Relaxed structures from a DFT study of gaseous SnCl(NH2)2; name: diamidochlorotin

They can include metastable forms and fragments. An ion may have rearranged or come apart. Learned potentials proposed many of the starting structures.

The neutral form of SnCl(NH2)2 (1 Cl, 4 H, 2 N and 1 Sn atoms, doublet), relaxed in ωB97X-D3(BJ):
8
pbc="F F F"
Sn -0.615 -0.433 -0.355
Cl -0.442 -2.525 0.692
N 1.21 -0.149 -1.205
H 1.377 -0.69 -2.046
H 1.421 0.823 -1.403
N -0.686 0.864 1.208
H -1.018 0.417 2.056
H -1.247 1.693 1.052

The cation of SnCl(NH2)2 (1 Cl, 4 H, 2 N and 1 Sn atoms, charge +1, singlet), relaxed in ωB97X-D3(BJ):
8
pbc="F F F"
Sn 0.002 0.165 0.492
Cl 0.011 0.885 2.602
N -1.673 -0.373 -0.268
H -2.522 -0.377 0.276
H -1.77 -0.723 -1.209
N 1.665 0.154 -0.461
H 2.525 0.452 -0.025
H 1.762 -0.182 -1.407

The anion of SnCl(NH2)2 (1 Cl, 4 H, 2 N and 1 Sn atoms, charge -1, singlet), relaxed in ωB97X-D3(BJ):
8
pbc="F F F"
Sn 0.801 -0.585 0.781
Cl -1.019 -2.259 0.069
N 1.204 0.092 -1.162
H 1.412 -0.688 -1.779
H 0.387 0.55 -1.559
N -0.528 1.001 1.142
H -0.975 0.895 2.047
H -1.283 0.993 0.461
